Relaxed structures from a DFT study of C on O's site next to N on O's site in Al2O3 (R-3c)

They can include metastable forms, forms that only their symmetry keeps from distorting, and reference structures, such as a clean host or a free molecule. Many lattices were held, and may come from another functional. Learned potentials proposed many of the starting structures, and made any amorphous part.

A supercell with the defect (76 Al, 1 C, 1 N and 112 O atoms, charge -1), relaxed in r2SCAN:
190
Lattice="4.7596 10.9917 -4.3321 7.1393 -9.6178 -4.3321 -11.8989 -1.374 -4.3321" pbc="T T T"
Al -0.015 0.009 -11.064
Al -0.011 -2.734 -10.591
Al -2.415 1.372 -10.553
Al 2.367 1.375 -10.592
O -0.91 -4.126 -9.751
O -3.101 -2.873 -9.752
O 1.648 -2.826 -9.751
O 4.031 -1.248 -9.755
O 6.217 0.014 -9.777
O 4.03 1.271 -9.776
O -3.089 -5.4 -9.743
O -0.735 -1.263 -9.745
O -3.318 -0.02 -9.743
O 1.451 0.007 -9.745
O -0.745 1.257 -9.736
O -3.155 2.831 -9.678
O 1.64 2.856 -9.742
O -0.94 4.106 -9.735
O -3.114 5.382 -9.746
Al -4.744 -5.5 -8.898
Al 0.024 -5.497 -8.916
Al -2.388 -1.382 -8.891
Al 2.381 -1.358 -8.906
Al 7.136 -1.356 -8.914
Al -0.017 2.74 -8.887
Al 4.764 2.743 -8.923
Al -2.378 6.868 -8.908
Al -4.875 2.674 -8.81
Al -4.768 -8.247 -8.406
Al -2.368 -4.134 -8.424
Al 2.397 -4.108 -8.413
Al -4.794 -0.082 -8.405
Al -0.008 -0.008 -8.414
Al 4.755 0 -8.444
Al 9.509 0.007 -8.423
Al -2.412 4.105 -8.399
Al 2.371 4.115 -8.423
Al -4.758 8.261 -8.431
O -6.503 -0.198 -7.66
O -6.352 2.86 -7.67
O -3.842 -9.617 -7.574
O -6.423 -8.359 -7.554
O -1.669 -8.351 -7.582
O -4.03 -6.772 -7.569
O 0.757 -6.783 -7.625
O -6.219 -5.515 -7.572
O -1.444 -5.509 -7.583
O 3.318 -5.474 -7.553
O -4.023 -4.265 -7.582
O 0.741 -4.241 -7.576
O 5.515 -4.221 -7.565
O -6.417 -2.677 -7.583
O -1.629 -2.665 -7.579
O 3.115 -2.629 -7.577
O 7.871 -2.628 -7.579
O -3.823 -1.468 -7.593
O 0.928 -1.381 -7.582
O 5.678 -1.373 -7.595
O 10.432 -1.361 -7.578
O -1.633 -0.148 -7.567
O 3.104 -0.11 -7.593
O 7.857 -0.106 -7.588
O 0.722 1.48 -7.581
O 5.473 1.476 -7.614
O 10.238 1.486 -7.573
O -1.462 2.742 -7.555
O 3.288 2.737 -7.602
O 8.054 2.743 -7.578
O 0.724 4.011 -7.578
O 5.474 4.009 -7.617
O -1.653 5.612 -7.576
O 3.106 5.61 -7.596
O -6.422 5.655 -7.588
O -3.833 6.907 -7.579
O 0.922 6.87 -7.58
O -1.645 8.141 -7.59
O -6.413 8.157 -7.584
O -4.029 9.742 -7.589
O -4.029 4.124 -7.545
C -4.247 1.376 -7.318
Al -7.017 1.405 -6.82
Al 4.761 5.484 -6.754
Al -2.368 9.638 -6.766
Al -7.155 -6.879 -6.714
Al -2.383 -6.868 -6.732
Al 2.397 -6.872 -6.749
Al -4.764 -2.784 -6.741
Al 0.011 -2.758 -6.736
Al 4.766 -2.744 -6.735
Al 9.518 -2.746 -6.736
Al -2.403 1.33 -6.688
Al 2.367 1.369 -6.739
Al 7.11 1.38 -6.733
Al -0.001 5.499 -6.737
Al -4.775 5.572 -6.738
Al 2.395 -9.607 -6.303
Al -4.77 -5.52 -6.251
Al 0.005 -5.501 -6.263
Al -7.135 -1.367 -6.278
Al -2.363 -1.403 -6.251
Al 2.376 -1.379 -6.26
Al 7.144 -1.38 -6.264
Al -9.473 2.736 -6.271
Al 4.729 2.746 -6.282
Al -2.369 6.885 -6.257
Al 2.375 6.879 -6.263
Al 4.775 -5.504 -6.231
Al -0.015 2.749 -6.245
Al -4.595 2.924 -6.208
Al 7.13 6.854 -6.247
N -5.372 1.304 -5.847
O 6.354 2.617 -5.483
O 3.988 4.247 -5.476
O 4.033 -9.724 -5.417
O 1.654 -8.135 -5.436
O 6.421 -8.128 -5.387
O -0.921 -6.877 -5.433
O 3.844 -6.872 -5.4
O -3.112 -5.618 -5.415
O 1.653 -5.615 -5.424
O 6.424 -5.607 -5.39
O -5.486 -4.036 -5.413
O -0.723 -4.025 -5.415
O 4.039 -4.018 -5.404
O -3.292 -2.776 -5.412
O 1.469 -2.761 -5.419
O 6.226 -2.757 -5.416
O -8.059 -2.745 -5.42
O -10.246 -1.483 -5.412
O -5.474 -1.523 -5.435
O -0.705 -1.509 -5.41
O 4.025 -1.5 -5.424
O -7.842 0.119 -5.408
O 1.645 0.101 -5.419
O 6.396 0.081 -5.433
O -10.423 1.378 -5.414
O -0.89 1.373 -5.392
O 3.811 1.362 -5.443
O -7.82 2.624 -5.409
O 1.644 2.636 -5.416
O -5.47 4.302 -5.399
O -0.704 4.256 -5.4
O -3.283 5.535 -5.384
O 1.464 5.508 -5.416
O 6.2 5.5 -5.433
O -0.721 6.774 -5.417
O 4.022 6.786 -5.424
O 1.651 8.363 -5.415
O 6.41 8.36 -5.416
O 3.838 9.627 -5.409
O -2.981 0.042 -5.316
O -3.007 2.706 -5.314
Al -4.702 0.01 -4.676
Al 4.758 -8.248 -4.553
Al -2.376 -4.133 -4.572
Al 2.382 -4.132 -4.569
Al -9.514 0 -4.585
Al 0.007 -0.009 -4.565
Al 4.733 -0.02 -4.593
Al 2.384 4.119 -4.581
Al 4.76 8.27 -4.571
Al -2.334 4.17 -4.527
Al 2.377 -6.88 -4.094
Al 0.002 -2.752 -4.092
Al 4.761 -2.77 -4.084
Al -4.752 -2.742 -4.099
Al -7.192 1.367 -4.096
Al -2.345 1.396 -4.062
Al 2.388 1.376 -4.086
Al 0.028 5.507 -4.089
Al 4.721 5.561 -4.13
O 0.918 -4.127 -3.258
O -4.026 -1.264 -3.25
O -6.204 0.029 -3.308
O 3.269 -0.027 -3.258
O 3.131 2.863 -3.257
O 3.087 5.406 -3.262
O 3.105 -5.398 -3.245
O -1.649 -2.856 -3.249
O 3.106 -2.876 -3.248
O 0.731 -1.273 -3.245
O -1.428 0.011 -3.215
O -4.005 1.272 -3.246
O 0.745 1.265 -3.234
O -1.615 2.874 -3.197
O 0.936 4.124 -3.245
Al -2.376 -1.365 -2.41
Al 2.379 -1.388 -2.411
Al 0.029 2.755 -2.388
Al 0.003 0.008 -1.918
